Relaxed point defects in RbGeS2 (Pnma)

Each is one defect in a periodic cell, named by the atoms that it adds and removes. Nearby atoms may have rearranged, and its site needn't be the most stable one. Unless it was free, the lattice is the bulk crystal's, which may come from another functional.

One S vacancy (Ge16Rb16S31), relaxed in r2SCAN:
63
Lattice="9.23 -6.7671 0 9.23 6.7671 0 18.4601 0 14.9396" pbc="T T T"
Ge 3.895 1.692 0.692
Ge 13.051 1.692 0.709
S 15.425 1.692 0.934
S 6.209 1.692 1.034
Ge 11.697 -1.677 1.148
Ge 11.697 5.06 1.148
S 9.547 -1.593 1.316
S 9.547 4.976 1.316
Rb 9.476 -5.075 1.927
Rb 9.457 1.692 2.234
S 12.567 -3.411 2.312
S 3.337 0.027 2.312
S 12.644 0.026 2.323
S 12.644 3.357 2.323
Rb 15.58 -1.743 2.622
Rb 6.35 -1.641 2.622
Rb 10.997 -1.713 4.822
Rb 20.227 -1.671 4.822
S 17.26 -3.409 5.136
S 8.03 0.026 5.136
S 17.243 0.028 5.107
S 17.243 3.355 5.107
Rb 14.065 -5.075 5.404
Rb 14.062 1.692 5.479
S 14.172 -1.697 6.065
S 23.402 -1.687 6.065
Ge 16.312 -1.683 6.267
Ge 16.312 5.067 6.267
S 20.004 1.692 6.526
S 10.769 1.692 6.577
Ge 17.631 1.692 6.735
Ge 17.624 -5.075 6.765
Ge 19.29 -1.702 8.218
Ge 19.29 5.085 8.218
S 16.918 -1.672 8.417
S 26.148 -1.712 8.417
Ge 20.585 -5.075 8.728
Ge 20.617 1.692 8.671
S 13.495 1.692 8.937
S 22.758 1.692 8.854
Rb 22.879 -1.68 9.519
Rb 22.879 5.064 9.519
S 19.699 -0.028 9.832
S 19.699 3.412 9.832
S 19.633 -3.362 9.875
S 28.863 -0.021 9.875
Rb 16.728 1.692 10.102
Rb 25.824 1.692 10.069
Rb 21.498 1.692 12.29
Rb 30.74 1.692 12.258
S 24.375 -3.347 12.579
S 24.438 -0.014 12.633
S 33.605 -0.036 12.579
S 24.438 3.397 12.633
Rb 27.508 -1.802 12.871
Rb 18.278 -1.581 12.871
S 27.426 -5.075 13.511
Ge 25.279 -5.075 13.728
Ge 25.609 1.692 13.838
S 21.565 -1.691 13.947
S 30.795 -1.693 13.947
Ge 23.963 -1.659 14.197
Ge 33.193 -1.725 14.197
